Relaxed surfaces of Nb3C2Al2 (P63/mmc)

Miller indices refer to the conventional cell with roughly a = 3.1 Å, c = 24.3 Å. A slab's termination, or an adsorbate's site, needn't be the most stable one. Unless it was free, the lattice is the bulk crystal's, which may come from another functional.

A (0001) slab (4 Al, 4 C and 6 Nb atoms), relaxed in RPBE with the first 10 atoms held:
14
Lattice="3.1411 0 0 -1.5706 2.7203 0 0 0 36.6074" pbc="T T F"
C 1.571 0.907 10.851
Nb 0 0 12.192
C 0 1.814 13.533
Nb 1.571 0.907 14.737
Al 0 0 16.994
Al 0 0 19.613
Nb 1.571 0.907 21.87
C 0 1.814 23.074
Nb 0 0 24.415
C 1.571 0.907 25.757
Al 0 0 7.373
Nb 0 1.814 9.616
Nb 0 1.814 26.991
Al 0 0 29.235

A (0001) slab with H added as an adsorbate (12 Al, 12 C, 1 H and 18 Nb atoms), relaxed in RPBE with the first 36 atoms held:
43
Lattice="0 5.4406 0 -4.7117 2.7203 0 0 0 36.6074" pbc="T T F"
Al 0 0 6.123
Al -1.571 2.72 6.123
Al -3.141 5.441 6.123
Nb -3.141 1.814 8.366
Nb 0 1.814 8.366
Nb -1.571 4.534 8.366
C -1.571 0.907 9.601
C -3.141 3.627 9.601
C 0 3.627 9.601
Nb 0 0 10.942
Nb -1.571 2.72 10.942
Nb -3.141 5.441 10.942
C -3.141 1.814 12.283
C 0 1.814 12.283
C -1.571 4.534 12.283
Nb -1.571 0.907 13.487
Nb -3.141 3.627 13.487
Nb 0 3.627 13.487
Al 0 0 15.744
Al -1.571 2.72 15.744
Al -3.141 5.441 15.744
Al 0 0 18.363
Al -1.571 2.72 18.363
Al -3.141 5.441 18.363
Nb -1.571 0.907 20.62
Nb -3.141 3.627 20.62
Nb 0 3.627 20.62
C -3.141 1.814 21.824
C 0 1.814 21.824
C -1.571 4.534 21.824
Nb 0 0 23.165
Nb -1.571 2.72 23.165
Nb -3.141 5.441 23.165
C -1.571 0.907 24.507
C -3.141 3.627 24.507
C 0 3.627 24.507
Nb -3.143 1.814 25.733
Nb -4.711 4.532 25.735
Nb -1.569 4.534 25.735
Al -1.569 2.714 27.918
Al -3.135 5.442 27.918
Al -4.711 2.72 28.019
H -4.704 2.716 29.623

A (0001) slab with OH added as an adsorbate (12 Al, 12 C, 1 H, 18 Nb and 1 O atoms), relaxed in RPBE with the first 36 atoms held:
44
Lattice="0 5.4406 0 -4.7117 2.7203 0 0 0 36.6074" pbc="T T F"
Al 0 0 6.123
Al -1.571 2.72 6.123
Al -3.141 5.441 6.123
Nb -3.141 1.814 8.366
Nb 0 1.814 8.366
Nb -1.571 4.534 8.366
C -1.571 0.907 9.601
C -3.141 3.627 9.601
C 0 3.627 9.601
Nb 0 0 10.942
Nb -1.571 2.72 10.942
Nb -3.141 5.441 10.942
C -3.141 1.814 12.283
C 0 1.814 12.283
C -1.571 4.534 12.283
Nb -1.571 0.907 13.487
Nb -3.141 3.627 13.487
Nb 0 3.627 13.487
Al 0 0 15.744
Al -1.571 2.72 15.744
Al -3.141 5.441 15.744
Al 0 0 18.363
Al -1.571 2.72 18.363
Al -3.141 5.441 18.363
Nb -1.571 0.907 20.62
Nb -3.141 3.627 20.62
Nb 0 3.627 20.62
C -3.141 1.814 21.824
C 0 1.814 21.824
C -1.571 4.534 21.824
Nb 0 0 23.165
Nb -1.571 2.72 23.165
Nb -3.141 5.441 23.165
C -1.571 0.907 24.507
C -3.141 3.627 24.507
C 0 3.627 24.507
Nb -3.139 1.814 25.746
Nb -0.001 1.818 25.707
Nb -1.558 4.539 25.733
Al -3.192 5.299 27.89
Al -0.078 0.157 27.992
Al -1.59 2.634 27.989
O -0.948 1.358 29.337
H -1.606 0.987 29.964

A (0001) slab with OH added as an adsorbate (12 Al, 12 C, 1 H, 18 Nb and 1 O atoms), relaxed in RPBE with the first 36 atoms held:
44
Lattice="0 5.4406 0 -4.7117 2.7203 0 0 0 36.6074" pbc="T T F"
Al 0 0 6.123
Al -1.571 2.72 6.123
Al -3.141 5.441 6.123
Nb -3.141 1.814 8.366
Nb 0 1.814 8.366
Nb -1.571 4.534 8.366
C -1.571 0.907 9.601
C -3.141 3.627 9.601
C 0 3.627 9.601
Nb 0 0 10.942
Nb -1.571 2.72 10.942
Nb -3.141 5.441 10.942
C -3.141 1.814 12.283
C 0 1.814 12.283
C -1.571 4.534 12.283
Nb -1.571 0.907 13.487
Nb -3.141 3.627 13.487
Nb 0 3.627 13.487
Al 0 0 15.744
Al -1.571 2.72 15.744
Al -3.141 5.441 15.744
Al 0 0 18.363
Al -1.571 2.72 18.363
Al -3.141 5.441 18.363
Nb -1.571 0.907 20.62
Nb -3.141 3.627 20.62
Nb 0 3.627 20.62
C -3.141 1.814 21.824
C 0 1.814 21.824
C -1.571 4.534 21.824
Nb 0 0 23.165
Nb -1.571 2.72 23.165
Nb -3.141 5.441 23.165
C -1.571 0.907 24.507
C -3.141 3.627 24.507
C 0 3.627 24.507
Nb -3.148 1.817 25.726
Nb -4.708 4.535 25.74
Nb -1.57 4.53 25.738
Al -1.583 2.66 27.911
Al -3.095 5.477 27.912
Al -0.006 5.442 28.007
O -4.396 7.95 29.729
H -0.33 5.563 30.372

A (0001) slab with OH added as an adsorbate (12 Al, 12 C, 1 H, 18 Nb and 1 O atoms), relaxed in RPBE with the first 36 atoms held:
44
Lattice="0 5.4406 0 -4.7117 2.7203 0 0 0 36.6074" pbc="T T F"
Al 0 0 6.123
Al -1.571 2.72 6.123
Al -3.141 5.441 6.123
Nb -3.141 1.814 8.366
Nb 0 1.814 8.366
Nb -1.571 4.534 8.366
C -1.571 0.907 9.601
C -3.141 3.627 9.601
C 0 3.627 9.601
Nb 0 0 10.942
Nb -1.571 2.72 10.942
Nb -3.141 5.441 10.942
C -3.141 1.814 12.283
C 0 1.814 12.283
C -1.571 4.534 12.283
Nb -1.571 0.907 13.487
Nb -3.141 3.627 13.487
Nb 0 3.627 13.487
Al 0 0 15.744
Al -1.571 2.72 15.744
Al -3.141 5.441 15.744
Al 0 0 18.363
Al -1.571 2.72 18.363
Al -3.141 5.441 18.363
Nb -1.571 0.907 20.62
Nb -3.141 3.627 20.62
Nb 0 3.627 20.62
C -3.141 1.814 21.824
C 0 1.814 21.824
C -1.571 4.534 21.824
Nb 0 0 23.165
Nb -1.571 2.72 23.165
Nb -3.141 5.441 23.165
C -1.571 0.907 24.507
C -3.141 3.627 24.507
C 0 3.627 24.507
Nb -0.004 1.82 25.724
Nb -1.562 4.534 25.718
Nb -3.145 7.245 25.723
Al -1.731 2.713 27.975
Al -4.659 2.871 27.982
Al -3.033 5.319 27.98
O -1.559 6.29 29.135
H -1.553 6.264 30.111

A (0001) slab (12 Al, 12 C and 18 Nb atoms), relaxed in RPBE with the first 36 atoms held:
42
Lattice="0 5.4406 0 -4.7117 2.7203 0 0 0 36.6074" pbc="T T F"
Al 0 0 6.123
Al -1.571 2.72 6.123
Al -3.141 5.441 6.123
Nb -3.141 1.814 8.366
Nb 0 1.814 8.366
Nb -1.571 4.534 8.366
C -1.571 0.907 9.601
C -3.141 3.627 9.601
C 0 3.627 9.601
Nb 0 0 10.942
Nb -1.571 2.72 10.942
Nb -3.141 5.441 10.942
C -3.141 1.814 12.283
C 0 1.814 12.283
C -1.571 4.534 12.283
Nb -1.571 0.907 13.487
Nb -3.141 3.627 13.487
Nb 0 3.627 13.487
Al 0 0 15.744
Al -1.571 2.72 15.744
Al -3.141 5.441 15.744
Al 0 0 18.363
Al -1.571 2.72 18.363
Al -3.141 5.441 18.363
Nb -1.571 0.907 20.62
Nb -3.141 3.627 20.62
Nb 0 3.627 20.62
C -3.141 1.814 21.824
C 0 1.814 21.824
C -1.571 4.534 21.824
Nb 0 0 23.165
Nb -1.571 2.72 23.165
Nb -3.141 5.441 23.165
C -1.571 0.907 24.507
C -3.141 3.627 24.507
C 0 3.627 24.507
Nb 0 1.816 25.738
Nb -1.569 4.533 25.744
Nb -3.143 7.253 25.745
Al -0.003 0.038 27.987
Al -1.582 2.701 27.986
Al -3.127 5.424 27.985
